Relaxed crystal structures

V4NF5 (I41/amd), relaxed in r2SCAN+U:
{"group": "I4_1/amd", "origin": 1, "cell": {"a": 4.275, "c": 26.396}, "sites": [["N", "4a", 0, 0, 0], ["V", "8e", 0, 0, 0.0799], ["V", "8e", 0, 0, 0.2452], ["F", "4b", 0, 0, 0.5], ["F", "8e", 0, 0, 0.1631], ["F", "8e", 0, 0, 0.3256]]}

V3NF3 (P-4m2), relaxed in r2SCAN+U:
{"group": "P-4m2", "cell": {"a": 4.317, "c": 4.326}, "sites": [["V", "1a", 0, 0, 0], ["V", "2g", 0, 0.5, 0.4686], ["N", "1d", 0, 0, 0.5], ["F", "1c", 0.5, 0.5, 0.5], ["F", "2g", 0, 0.5, 0.9757]]}

AgVF7 (C2/m), relaxed in r2SCAN+U:
{"group": "C2/m", "cell": {"a": 10.387, "b": 5.518, "c": 9.803, "beta": 107.11}, "sites": [["Ag", "4i", 0.1588, 0, 0.0884], ["V", "4i", 0.0792, 0.5, 0.3062], ["F", "4e", 0.25, 0.25, 0], ["F", "8j", 0.0435, 0.2623, 0.1581], ["F", "8j", 0.1073, 0.2708, 0.4298], ["F", "4i", 0.9026, 0.5, 0.2737], ["F", "4i", 0.2424, 0.5, 0.292]]}

CuVF7 (C2/m), relaxed in r2SCAN+U:
{"group": "C2/m", "cell": {"a": 9.13, "b": 5.279, "c": 10.382, "beta": 103.83}, "sites": [["Cu", "4i", 0.1741, 0, 0.0897], ["V", "4i", 0.0896, 0.5, 0.2992], ["F", "4e", 0.25, 0.25, 0], ["F", "8j", 0.0666, 0.2507, 0.1625], ["F", "8j", 0.103, 0.2621, 0.4135], ["F", "4i", 0.8881, 0.5, 0.2578], ["F", "4i", 0.2791, 0.5, 0.2986]]}

CuVF7 (P21/m), relaxed in r2SCAN+U:
{"group": "P2_1/m", "cell": {"a": 5.256, "b": 5.274, "c": 9.147, "beta": 94.07}, "sites": [["Cu", "2e", 0.2502, 0.25, 0.9965], ["V", "2e", 0.8449, 0.25, 0.6251], ["F", "2a", 0, 0, 0], ["F", "2b", 0.5, 0, 0], ["F", "2c", 0, 0, 0.5], ["F", "2e", 0.6019, 0.25, 0.4872], ["F", "2e", 0.1459, 0.25, 0.7218], ["F", "4f", 0.725, 0.0083, 0.7221]]}

CuVF7 (P-1), relaxed in r2SCAN+U:
{"group": "P-1", "cell": {"a": 4.758, "b": 4.77, "c": 10.403, "alpha": 94.78, "beta": 78.56, "gamma": 102.02}, "sites": [["Cu", "2i", 0.7439, 0.2531, 0.018], ["V", "2i", 1.0746, 0.7257, 0.2972], ["F", "1a", 0, 0, 0], ["F", "1e", 0.5, 0.5, 0], ["F", "2i", 0.9148, 0.4946, 0.1532], ["F", "2i", 0.3491, 0.9227, 0.1475], ["F", "2i", 0.8522, 0.9569, 0.2753], ["F", "2i", 0.3139, 0.4891, 0.2751], ["F", "2i", 0.2525, 0.9537, 0.4033], ["F", "2i", 0.8147, 0.5265, 0.4091]]}

Be2VF6 (P-1), relaxed in r2SCAN+U:
{"group": "P-1", "cell": {"a": 5.123, "b": 5.108, "c": 9.588, "alpha": 100.06, "beta": 77.56, "gamma": 120.07}, "sites": [["V", "2i", 0.3373, 0.6749, -0.0001], ["Be", "2i", 0.9019, 0.3846, 0.3041], ["Be", "2i", 0.568, 0.7169, 0.304], ["F", "2i", 0.3108, 0.0212, 0.1266], ["F", "2i", 0.9587, 0.3664, 0.1345], ["F", "2i", 0.614, 0.6784, 0.1344], ["F", "2i", 0.7204, 0.0588, 0.3526], ["F", "2i", 0.2179, 0.5619, 0.3556], ["F", "2i", 0.7155, 0.5567, 0.3549]]}

Li7V2F11 (C2/m), relaxed in r2SCAN+U:
{"group": "C2/m", "cell": {"a": 9.122, "b": 4.102, "c": 10.549, "beta": 104.98}, "sites": [["V", "4i", 0.3753, 0.5, 0.0503], ["Li", "4i", 0.8312, 0.5, 0.2491], ["Li", "4i", 0.0552, 0, 0.3318], ["Li", "4i", 0.2662, 0.5, 0.4063], ["Li", "2d", 0, 0.5, 0.5], ["F", "4i", 0.3555, 0, 0.0534], ["F", "4i", 0.603, 0.5, 0.1406], ["F", "4i", 0.841, 0, 0.2351], ["F", "4i", 0.0471, 0.5, 0.3338], ["F", "4i", 0.2719, 0, 0.4094], ["F", "2c", 0, 0, 0.5]]}

MgV2F6 (P-31m), relaxed in r2SCAN+U:
{"group": "P-31m", "cell": {"a": 5.142, "c": 4.537}, "sites": [["Mg", "1a", 0, 0, 0], ["V", "2d", "1/3", "2/3", 0.5], ["F", "6k", 0.3222, 0, 0.2488]]}
